Relaxed structures: bilayer Nb2PdTe6

The layers stand free in vacuum.

One layer alone (Nb2PdTe6), relaxed in r2SCAN+rVV10:
9
Lattice="3.5675 0.0001 0 -1.7836 10.1039 0 0 0 25.92" pbc="T T F"
Te 1.784 8.526 14.244
Te 0 2.067 14.786
Te 1.784 5.178 14.914
Nb 0.001 7.149 15.931
Pd 1.784 10.075 16.367
Nb 1.784 2.898 16.803
Te 0 4.869 17.82
Te 1.784 7.98 17.947
Te 0 1.521 18.489
